Relaxed structures from a DFT study of interstitial H near the interface of amorphous HfO2 on amorphous InGaZnO4

They can include metastable forms and reference structures, such as a clean host or a free molecule. Learned potentials proposed many of the starting structures, and made any amorphous part.

A periodic cell (Ga20HHf40In20O160Zn20, charge +1), relaxed in HSE06:
261
Lattice="11 0 0 0 11 0 0 0 26.3517" pbc="T T T"
O 7.878 1.027 0.038
O 6.065 8.392 0.118
In 1.728 9.306 0.269
O 4.378 5.72 0.425
O 5.201 0.069 0.466
O 3.444 8.274 0.663
Ga 0.896 4.345 0.752
In 9.473 2.207 0.872
O 10.397 5.606 0.895
Zn 5.257 2.017 1.012
O 0.187 7.977 1.131
O 7.69 9.775 1.501
Zn 6.986 7.494 1.618
O 7.2 5.422 1.708
In 4.836 9.56 1.82
O 0.731 10.323 1.821
In 9.714 9.537 1.888
In 1.898 1.043 1.952
O 0.842 2.874 2.028
O 1.861 5.401 1.983
Zn 7.293 0.58 2.071
O 3.682 2.138 2.208
In 3.657 6.595 2.208
O 6.667 2.427 2.334
Ga 9.012 5.522 2.254
O 8.793 7.456 2.337
Ga 0.662 6.783 2.48
O 9.273 0.894 2.633
O 9.264 3.675 2.635
O 5.36 7.755 2.786
O 3.2 10.438 2.819
Zn 2.959 3.759 2.916
Zn 6.207 4.202 2.94
O 1.992 7.853 3.104
O 5.868 10.842 3.383
O 4.506 4.889 3.459
O 10.479 5.934 3.644
Ga 1.621 9.623 3.59
Zn 4.247 0.913 3.719
Zn 8.177 2.456 3.845
In 0.121 3.859 3.81
O 10.332 9.302 3.931
O 1.227 0.6 4.097
O 7.673 5.999 4.543
In 9.124 7.607 4.537
In 10.199 0.384 4.599
O 2.008 4.021 4.597
In 5.8 7.199 4.756
Ga 6.847 10.384 4.846
O 3.688 6.852 4.936
O 6.777 3.291 5.008
O 7.296 8.658 4.974
O 8.181 0.677 5.225
O 10.215 2.64 5.193
O 3.748 1.685 5.399
O 2.071 9.439 5.436
In 3.638 4.861 5.551
Ga 7.262 4.821 5.894
In 2.025 0.613 6.101
Zn 5.436 2.162 6.063
Ga 3.01 8.027 6.129
O 5.982 0.088 6.322
O 5.641 5.625 6.302
O 9.922 7.503 6.473
O 10.965 10.745 6.494
O 4.763 8.478 6.713
Zn 0.392 8.793 6.776
Ga 10.639 3.045 6.947
Ga 7.741 0.974 7.088
O 0.072 4.76 7.423
O 8.33 4.891 7.397
O 1.828 7.425 7.376
Ga 4.88 10.148 7.469
O 1.003 1.916 7.601
O 3.3 4.514 7.564
Ga 9.763 6.086 7.587
O 6.48 2.252 7.691
Zn 5.546 6.967 7.734
O 3.139 10.706 7.706
O 9.197 2.164 7.765
Zn 1.745 5.607 8.087
O 8.454 10.588 8.065
In 10.39 0.378 8.434
O 7.177 7.288 8.697
O 0.592 9.529 8.833
In 7.798 3.459 8.925
O 5.75 10.415 9.034
Zn 2.028 2.257 9.165
Ga 4.199 4.535 9.258
O 4.502 6.436 9.263
O 10.24 6.661 9.33
In 7.551 9.197 9.265
Ga 2.372 9.995 9.259
Zn 5.495 1.389 9.45
O 3.932 2.684 9.55
O 6.1 4.484 10.001
O 3.629 8.904 10.014
O 2.392 5.393 10.106
Ga 10.89 8.322 10.06
O 2.148 0.467 10.28
O 7.168 1.962 10.279
O 10.083 0.904 10.393
In 6.316 6.601 10.548
Ga 3.148 7.134 10.543
O 9.001 3.961 10.605
O 9.267 9.013 10.592
Ga 9.611 5.687 10.783
O 1.348 2.747 10.949
O 1.382 7.896 11.064
O 6.477 8.778 11.085
Ga 4.906 9.837 11.113
O 5.029 0.664 11.3
In 8.317 0.683 11.365
Zn 0.638 0.62 11.551
In 3.379 1.842 11.572
Ga 1.694 4.404 11.625
O 8.161 6.429 11.613
Zn 6.764 3.366 11.692
O 10.988 5.206 11.902
O 4.535 6.734 11.87
O 3.474 3.916 12.152
In 9.853 3.246 12.466
In 8.567 8.45 12.527
O 0.295 9.962 12.565
O 4.232 9.418 12.796
O 7.922 2.179 12.888
Ga 4.447 5.226 12.885
Ga 1.04 8.33 12.947
O 8.091 10.515 13.007
O 10.767 1.575 13.196
O 6.169 4.531 13.154
O 2.644 1.034 13.33
O 10.376 7.489 13.336
O 1.998 6.711 13.446
Zn 5.521 8.267 13.502
O 1.155 3.924 13.597
Zn 7.742 5.804 13.701
O 7.226 7.643 13.832
Zn 10.258 10.728 13.936
O 9.38 4.614 13.984
Hf 0.218 5.737 14.112
Zn 3.256 10.331 14.144
Hf 1.421 2.13 14.462
Hf 7.416 0.982 14.619
O 4.245 5.526 14.713
O 1.836 8.862 14.744
O 5.651 2.271 15.081
Hf 2.977 7.15 15.261
O 4.71 8.212 15.336
Hf 5.658 4.25 15.395
O 8.951 10.894 15.381
O 0.654 0.317 15.512
O 8.436 2.368 15.707
O 7.336 5.205 15.665
O 6.082 10.844 15.723
O 1.636 5.682 15.82
O 2.866 2.619 15.856
O 10.193 6.023 15.899
O 0.107 2.785 15.955
O 3.343 10.739 16.059
Hf 9.171 4.285 16.172
Hf 4.514 1.268 16.519
Hf 9.99 1.157 16.561
Hf 1.305 9.741 16.703
Hf 5.828 9.054 16.776
O 7.497 8.054 16.942
O 2.394 7.866 17.139
O 10.794 8.268 17.133
O 5.388 4.304 17.339
Hf 0.583 6.416 17.424
Hf 1.746 3.352 17.484
O 10.867 4.351 17.644
O 10.469 10.617 17.819
O 5.084 7.428 17.927
O 5.838 1.478 18.044
O 8.297 4.625 17.953
Hf 9.03 8.761 18.131
Hf 6.727 6.124 18.155
O 9.328 1.981 18.295
O 3.465 2.28 18.261
O 2.239 10.273 18.353
O 2.087 5.149 18.549
O 5.087 9.936 18.527
O 7.948 10.409 18.559
O 1.03 2.021 18.725
Hf 3.531 8.515 19.007
Hf 5.21 3.225 19.143
O 8.122 7.192 19.203
Hf 9.787 3.786 19.268
O 10.579 6.134 19.322
Hf 9.65 0.414 19.637
Hf 6.297 0.263 19.739
Hf 2.567 0.845 19.67
O 5.821 5.306 19.703
O 1.655 7.776 19.688
O 9.974 8.992 19.963
O 6.825 2.509 20.164
O 4.551 1.268 20.382
Hf 1.376 5.798 20.356
O 8.617 4.774 20.534
O 0.497 0.204 20.643
O 2.973 9.925 20.616
O 0.406 4.048 20.731
O 4.241 7.607 20.666
O 9.651 2.218 20.754
O 4.166 3.826 20.791
O 8.089 0.163 20.92
Hf 9.25 6.67 20.907
Hf 0.771 9.126 21.028
O 2.282 1.992 21.387
O 5.965 9.934 21.476
Hf 4.669 5.721 21.587
Hf 7.525 3.536 21.737
O 0.152 7.037 21.744
Hf 0.386 2.294 21.76
O 7.924 7.819 21.872
O 2.534 5.928 21.977
Hf 4.175 9.2 22.246
Hf 4.134 2.341 22.315
O 6.508 5.2 22.279
Hf 7.879 9.774 22.389
O 2.058 8.7 22.608
O 10.095 9.572 22.57
O 3.896 0.206 22.862
O 6.146 2.402 22.868
O 8.955 5.604 22.865
H 1.731 0.262 23.049
O 5.09 7.366 23.084
O 4.147 4.287 23.204
O 8.653 2.906 23.296
O 0.916 0.639 23.424
Hf 1.535 6.96 23.447
O 0.335 3.22 23.534
Hf 7.252 6.704 23.554
O 8.503 0.079 24.004
O 7.244 8.739 24.113
O 3.29 2.132 24.316
Hf 9.67 4.394 24.37
Hf 10.355 10.329 24.416
O 3.98 9.253 24.505
O 6.104 0.293 24.55
Hf 7.272 1.989 24.595
O 0.108 5.975 24.584
O 2.963 6.337 24.687
Hf 4.12 0.222 24.887
O 5.902 5.821 24.889
O 0.628 8.591 24.911
Hf 1.26 2.094 25.046
Hf 4.024 4.354 25.17
O 8.51 6.295 25.255
Hf 4.589 7.412 25.321
O 10.767 0.837 25.746
O 5.586 3.058 25.726
O 8.263 3.567 25.673
Hf 7.261 10.006 25.778
Hf 10.175 7.226 25.868
O 9.302 9.201 25.85
O 10.774 3.344 25.968
O 2.271 3.694 26.013
O 2.374 0.392 26.127
Zn 6.875 4.833 26.26

A periodic cell (Ga20HHf40In20O160Zn20, charge +1), relaxed in HSE06:
261
Lattice="11 0 0 0 11 0 0 0 26.3517" pbc="T T T"
O 6.044 8.42 0.021
O 7.847 1.048 0.059
In 1.77 9.33 0.249
O 4.351 5.719 0.438
O 5.108 0.092 0.493
Ga 0.89 4.364 0.722
O 3.444 8.234 0.81
In 9.48 2.196 0.89
O 10.393 5.628 0.888
Zn 5.236 2.038 1.041
O 0.25 7.979 1.1
O 7.615 9.763 1.524
Zn 7.014 7.594 1.612
O 7.205 5.474 1.701
O 0.763 10.31 1.832
In 1.881 1.067 1.945
In 4.829 9.593 1.872
In 9.711 9.596 1.861
O 0.814 2.897 2.011
O 1.862 5.405 1.974
Zn 7.276 0.597 2.077
O 3.663 2.162 2.235
Ga 9.017 5.539 2.245
O 6.655 2.449 2.347
In 3.646 6.613 2.3
O 8.831 7.491 2.305
Ga 0.655 6.786 2.46
O 9.264 0.853 2.622
O 9.241 3.674 2.63
O 5.398 7.776 2.787
Zn 2.936 3.787 2.905
Zn 6.204 4.24 2.892
O 3.191 10.456 2.861
O 1.946 7.835 3.188
O 5.856 10.883 3.405
O 4.507 4.893 3.454
O 10.463 5.936 3.628
Ga 1.595 9.63 3.585
Zn 4.219 0.944 3.742
In 0.114 3.87 3.802
Zn 8.152 2.489 3.864
O 10.331 9.329 3.917
O 1.209 0.637 4.102
O 7.687 6.025 4.545
In 9.146 7.63 4.521
In 10.189 0.399 4.601
O 2.001 4.06 4.596
In 5.834 7.232 4.765
O 3.719 6.87 4.902
Ga 6.849 10.412 4.852
O 6.768 3.311 5.033
O 7.322 8.692 4.971
O 8.175 0.712 5.229
O 10.202 2.664 5.191
O 3.738 1.715 5.425
O 2.06 9.463 5.439
In 3.652 4.873 5.542
Ga 7.266 4.845 5.896
In 2.016 0.627 6.099
Zn 5.43 2.184 6.079
Ga 3.011 8.04 6.09
O 5.984 0.104 6.333
O 5.646 5.654 6.3
O 9.929 7.513 6.467
O 10.954 10.754 6.496
O 4.761 8.492 6.697
Zn 0.401 8.801 6.769
Ga 10.634 3.058 6.945
Ga 7.738 0.991 7.095
O 1.842 7.423 7.345
O 0.074 4.769 7.427
O 8.332 4.904 7.402
Ga 4.875 10.158 7.468
O 0.996 1.927 7.6
O 3.315 4.527 7.555
Ga 9.767 6.098 7.584
O 6.474 2.261 7.708
Zn 5.532 6.986 7.737
O 3.136 10.718 7.705
O 9.194 2.177 7.769
Zn 1.755 5.613 8.069
O 8.448 10.602 8.072
In 10.388 0.384 8.432
O 7.171 7.299 8.694
O 0.593 9.525 8.829
In 7.798 3.468 8.928
O 5.741 10.412 9.04
Zn 2.023 2.262 9.162
Ga 4.201 4.539 9.256
O 4.504 6.441 9.268
O 10.235 6.665 9.333
In 7.551 9.204 9.266
Ga 2.37 9.998 9.252
Zn 5.499 1.395 9.452
O 3.929 2.691 9.547
O 6.101 4.488 10.006
O 3.622 8.903 10.01
O 2.395 5.396 10.104
Ga 10.889 8.325 10.061
O 2.146 0.47 10.274
O 7.174 1.964 10.283
O 10.09 0.901 10.392
In 6.321 6.605 10.545
Ga 3.148 7.135 10.545
O 8.99 3.965 10.62
O 9.266 9.017 10.594
Ga 9.61 5.69 10.787
O 1.347 2.753 10.946
O 1.377 7.887 11.067
O 6.476 8.779 11.088
Ga 4.905 9.842 11.098
O 5.027 0.668 11.298
In 8.325 0.685 11.365
Zn 0.643 0.608 11.551
In 3.377 1.847 11.563
Ga 1.694 4.41 11.622
O 8.16 6.434 11.617
Zn 6.786 3.371 11.694
O 10.985 5.205 11.906
O 4.541 6.733 11.877
O 3.471 3.915 12.157
In 9.859 3.246 12.475
In 8.565 8.446 12.528
O 0.295 9.947 12.564
O 4.228 9.412 12.779
O 7.928 2.174 12.894
Ga 4.457 5.218 12.882
Ga 1.035 8.312 12.948
O 8.093 10.511 13.004
O 10.763 1.562 13.189
O 6.182 4.53 13.164
O 2.632 1.025 13.312
O 1.996 6.69 13.444
O 10.371 7.479 13.353
Zn 5.514 8.254 13.481
O 1.142 3.911 13.594
Zn 7.753 5.81 13.729
O 7.223 7.645 13.843
Zn 10.257 10.717 13.929
O 9.372 4.606 13.999
Hf 0.213 5.722 14.121
Zn 3.25 10.322 14.12
Hf 1.417 2.114 14.454
Hf 7.421 0.968 14.615
O 4.25 5.505 14.713
O 1.837 8.841 14.741
O 5.65 2.249 15.068
Hf 2.983 7.127 15.253
O 4.712 8.197 15.325
Hf 5.67 4.23 15.383
O 8.957 10.881 15.378
O 0.658 0.309 15.501
O 8.432 2.351 15.717
O 7.337 5.2 15.706
O 6.087 10.819 15.714
O 2.866 2.6 15.845
O 1.639 5.66 15.817
O 0.096 2.781 15.945
O 10.195 5.992 15.921
O 3.333 10.735 16.028
Hf 9.181 4.254 16.203
Hf 4.517 1.242 16.502
Hf 9.999 1.139 16.561
Hf 1.311 9.726 16.686
Hf 5.863 9.018 16.755
O 7.525 7.996 16.949
O 2.408 7.836 17.134
O 10.813 8.237 17.133
O 5.382 4.266 17.323
Hf 0.591 6.385 17.429
Hf 1.755 3.321 17.474
O 10.876 4.315 17.676
O 10.499 10.581 17.793
O 5.101 7.384 17.9
O 5.866 1.462 18.021
O 8.308 4.587 17.985
Hf 6.764 6.089 18.129
Hf 9.056 8.717 18.143
O 9.339 1.943 18.302
O 3.48 2.25 18.25
O 2.283 10.228 18.323
O 2.1 5.129 18.548
O 5.108 9.901 18.485
O 7.973 10.366 18.531
O 1.043 1.938 18.649
Hf 3.544 8.469 18.95
Hf 5.233 3.187 19.109
O 8.128 7.156 19.217
Hf 9.817 3.727 19.316
O 10.582 6.139 19.331
Hf 9.73 0.373 19.628
Hf 6.363 0.253 19.693
Hf 2.567 0.807 19.65
O 5.842 5.241 19.686
O 1.694 7.754 19.706
O 10.008 8.981 19.973
O 6.84 2.504 20.172
Hf 1.356 5.748 20.349
O 4.566 1.218 20.376
O 0.577 0.127 20.602
O 8.659 4.737 20.588
O 4.316 7.562 20.644
O 3.007 9.873 20.58
O 9.765 2.138 20.748
O 0.43 4.009 20.72
O 4.16 3.783 20.755
O 8.144 0.169 20.88
Hf 9.241 6.662 20.934
Hf 0.831 9.101 21.048
O 2.286 1.952 21.371
O 6.051 9.919 21.363
Hf 4.629 5.627 21.513
Hf 7.439 3.598 21.751
O 0.161 7.035 21.752
Hf 0.404 2.218 21.878
O 7.898 7.83 21.855
O 2.54 5.917 21.955
Hf 4.315 9.196 22.066
Hf 4.117 2.276 22.286
O 6.447 5.293 22.286
Hf 7.999 9.789 22.361
O 10.099 9.577 22.569
O 2.147 8.679 22.672
O 4.034 0.079 22.933
O 6.122 2.393 22.869
O 8.899 5.681 22.903
O 8.624 2.951 23.243
O 4.135 4.249 23.163
O 5.057 7.648 23.289
Hf 1.517 6.918 23.433
O 0.623 0.817 23.478
O 0.338 3.39 23.52
Hf 7.219 6.797 23.598
O 8.517 0.153 23.996
O 7.408 8.797 24.103
H 2.803 9.224 24.101
O 3.235 2.115 24.245
Hf 9.667 4.413 24.339
Hf 10.392 10.44 24.402
O 6.091 0.26 24.589
Hf 7.263 1.982 24.583
O 0.057 6.034 24.586
O 2.938 6.308 24.672
Hf 4.096 0.369 24.936
O 5.842 5.811 24.873
O 0.598 8.648 24.896
O 3.421 9.334 24.87
Hf 1.161 2.078 25.039
Hf 4.016 4.323 25.139
O 8.443 6.376 25.313
Hf 4.513 7.356 25.454
O 8.208 3.59 25.618
O 5.491 2.945 25.673
Hf 7.288 10.024 25.782
O 10.729 0.846 25.912
Hf 10.158 7.295 25.881
O 9.321 9.285 25.942
O 10.722 3.372 25.953
O 2.252 3.712 25.97
O 2.33 0.529 26.163
Zn 6.977 4.975 26.217

A periodic cell (Ga20HHf40In20O160Zn20, charge -1), relaxed in HSE06:
261
Lattice="11 0 0 0 11 0 0 0 26.3517" pbc="T T T"
O 7.933 1.093 0.051
O 6.068 8.44 0.089
In 1.733 9.454 0.282
O 4.299 5.827 0.429
O 5.232 0.137 0.509
Ga 0.821 4.351 0.69
O 3.44 8.387 0.693
In 9.654 2.031 0.933
Zn 5.153 2.066 1.046
O 10.405 5.628 0.966
O 0.25 8.007 0.988
Zn 6.967 7.479 1.54
O 7.646 9.812 1.534
O 7.184 5.425 1.627
In 9.702 9.528 1.84
In 4.877 9.609 1.831
O 0.748 10.341 1.91
Zn 7.246 0.635 2.028
In 1.919 1.103 1.988
O 0.72 2.856 1.996
O 1.84 5.37 1.973
In 3.586 6.691 2.186
O 3.663 2.213 2.341
Ga 8.972 5.511 2.255
O 8.776 7.455 2.294
O 6.585 2.439 2.406
Ga 0.601 6.77 2.37
O 9.234 0.897 2.695
O 9.217 3.695 2.692
Zn 6.149 4.25 2.812
O 5.356 7.766 2.76
Zn 2.943 3.877 2.899
O 3.226 10.459 2.866
O 1.923 7.834 3.088
O 5.869 10.865 3.426
O 4.524 4.964 3.477
O 10.466 5.975 3.646
Ga 1.641 9.627 3.572
Zn 4.258 0.942 3.772
Zn 8.113 2.476 3.832
In 0.092 3.89 3.801
O 10.261 9.309 3.916
O 1.224 0.626 4.133
O 7.664 5.969 4.508
In 9.113 7.603 4.509
In 10.191 0.383 4.595
O 1.987 4.052 4.599
In 5.785 7.156 4.699
Ga 6.854 10.364 4.861
O 3.67 6.874 4.953
O 7.267 8.623 4.994
O 6.799 3.236 5.115
O 10.239 2.648 5.207
O 8.187 0.644 5.266
O 2.038 9.429 5.435
O 3.741 1.689 5.467
In 3.629 4.872 5.547
Ga 7.26 4.815 5.887
In 2.008 0.616 6.109
Zn 5.435 2.158 6.104
Ga 2.998 8.04 6.151
O 5.988 0.073 6.349
O 5.641 5.633 6.295
O 9.902 7.503 6.468
O 10.95 10.741 6.508
O 4.733 8.486 6.755
Zn 0.371 8.793 6.756
Ga 10.638 3.05 6.95
Ga 7.738 0.969 7.097
O 8.319 4.902 7.404
O 1.809 7.434 7.396
O 0.063 4.763 7.451
Ga 4.87 10.155 7.489
O 0.992 1.916 7.621
O 3.296 4.524 7.565
Ga 9.753 6.093 7.589
O 6.469 2.221 7.748
Zn 5.554 6.976 7.721
O 3.123 10.706 7.716
O 9.192 2.171 7.775
Zn 1.739 5.613 8.09
O 8.447 10.6 8.107
In 10.388 0.385 8.44
O 7.179 7.29 8.7
O 0.584 9.534 8.849
In 7.799 3.457 8.93
O 5.735 10.406 9.063
Zn 2.031 2.263 9.168
Ga 4.202 4.541 9.254
O 4.506 6.442 9.258
O 10.233 6.669 9.335
In 7.547 9.195 9.28
Ga 2.362 9.993 9.266
Zn 5.508 1.393 9.464
O 3.932 2.692 9.553
O 6.102 4.486 9.995
O 3.619 8.905 10.026
O 2.397 5.395 10.109
Ga 10.887 8.323 10.07
O 2.152 0.469 10.286
O 7.179 1.966 10.307
O 10.092 0.906 10.402
In 6.318 6.598 10.55
Ga 3.151 7.133 10.543
O 9.006 3.961 10.609
O 9.265 9.013 10.606
Ga 9.613 5.687 10.787
O 1.352 2.758 10.946
O 1.38 7.888 11.068
O 6.472 8.767 11.09
Ga 4.911 9.841 11.107
O 5.028 0.671 11.306
In 8.334 0.679 11.382
Zn 0.648 0.61 11.558
In 3.38 1.849 11.571
Ga 1.698 4.411 11.632
O 8.163 6.431 11.614
Zn 6.78 3.358 11.706
O 10.994 5.213 11.899
O 4.535 6.73 11.866
O 3.478 3.917 12.159
In 9.87 3.242 12.472
In 8.579 8.448 12.544
O 0.284 9.941 12.555
O 4.248 9.423 12.796
O 7.945 2.173 12.901
Ga 4.454 5.228 12.888
Ga 1.047 8.316 12.955
O 8.052 10.502 13.005
O 6.173 4.528 13.143
O 10.782 1.562 13.182
O 2.636 1.018 13.311
O 2.004 6.695 13.443
O 10.381 7.483 13.353
Zn 5.537 8.285 13.521
O 1.154 3.914 13.583
Zn 7.75 5.793 13.715
O 7.232 7.632 13.835
O 9.388 4.609 13.979
Zn 10.313 10.72 13.963
Hf 0.221 5.725 14.126
Zn 3.269 10.329 14.149
Hf 1.436 2.122 14.463
Hf 7.429 0.961 14.627
O 4.258 5.524 14.713
O 1.851 8.857 14.729
O 5.66 2.256 15.076
Hf 2.984 7.146 15.265
O 4.715 8.214 15.34
Hf 5.661 4.233 15.4
O 8.981 10.884 15.367
O 0.683 0.316 15.498
O 8.442 2.349 15.71
O 7.343 5.178 15.653
O 6.1 10.825 15.725
O 2.885 2.625 15.832
O 1.641 5.668 15.809
O 0.099 2.789 15.918
O 10.196 6.001 15.906
O 3.351 10.75 16.051
Hf 9.182 4.261 16.194
Hf 4.531 1.264 16.532
Hf 10.013 1.152 16.565
Hf 1.316 9.733 16.719
Hf 5.853 9.032 16.796
O 7.511 8.009 16.924
O 2.4 7.854 17.127
O 10.81 8.249 17.103
O 5.387 4.283 17.331
Hf 0.592 6.402 17.436
Hf 1.767 3.347 17.469
O 10.877 4.319 17.65
O 10.503 10.589 17.779
O 8.301 4.598 17.95
O 5.096 7.407 17.921
O 5.857 1.472 18.041
Hf 9.045 8.727 18.121
Hf 6.742 6.094 18.157
O 9.323 1.932 18.284
O 3.477 2.286 18.25
O 2.274 10.251 18.348
O 2.097 5.143 18.531
O 5.101 9.919 18.521
O 7.951 10.359 18.52
O 1.039 1.963 18.618
Hf 3.545 8.495 19.031
Hf 5.218 3.213 19.161
O 8.116 7.177 19.205
Hf 9.832 3.711 19.297
O 10.574 6.15 19.288
Hf 9.696 0.349 19.636
Hf 6.305 0.241 19.745
Hf 2.557 0.836 19.683
O 5.842 5.281 19.696
O 1.671 7.767 19.683
O 10.003 9.01 19.917
O 6.834 2.522 20.186
O 4.56 1.272 20.363
Hf 1.358 5.755 20.354
O 8.645 4.729 20.521
O 0.58 0.158 20.573
O 2.994 9.92 20.628
O 9.771 2.122 20.7
O 0.402 4.022 20.706
O 4.257 7.593 20.668
O 4.178 3.834 20.797
O 8.088 0.165 20.874
Hf 9.236 6.637 20.9
Hf 0.814 9.124 21.041
O 2.278 2.009 21.369
O 5.985 9.924 21.444
Hf 4.63 5.734 21.612
O 0.126 7.002 21.701
Hf 7.489 3.585 21.751
Hf 0.388 2.192 21.888
O 7.948 7.826 21.869
O 2.51 5.908 21.954
Hf 4.121 2.349 22.332
O 6.487 5.253 22.28
Hf 4.174 9.249 22.289
O 10.065 9.703 22.433
Hf 7.929 9.78 22.367
O 2.068 8.647 22.619
O 4.051 0.256 22.861
O 6.172 2.448 22.917
O 8.928 5.602 22.852
O 8.784 2.811 23.111
O 5.088 7.431 23.098
O 4.139 4.318 23.216
Hf 1.406 6.904 23.445
O 0.637 0.799 23.464
O 0.414 3.362 23.516
Hf 7.223 6.744 23.573
O 8.548 0.096 24.017
O 7.306 8.783 24.108
O 3.24 2.143 24.25
Hf 9.705 4.352 24.279
Hf 10.479 10.309 24.344
O 0.088 8.261 24.398
Hf 7.447 1.904 24.481
O 4.021 9.342 24.514
O 6.135 0.336 24.597
O 0.122 5.806 24.711
O 2.906 6.439 24.679
Hf 4.142 0.31 24.908
O 5.838 5.892 24.893
Hf 1.216 2.041 25.039
H 1.46 9.89 24.99
Hf 3.941 4.431 25.185
O 8.428 6.358 25.256
Hf 4.544 7.481 25.32
O 8.136 3.622 25.388
Hf 10.105 7.232 25.802
Hf 7.31 10.037 25.79
O 10.826 0.762 25.918
O 5.415 3.196 25.873
O 10.664 3.304 25.95
O 2.197 3.747 25.973
O 9.334 9.293 25.957
Zn 6.801 4.774 26.185
O 2.515 0.717 26.28
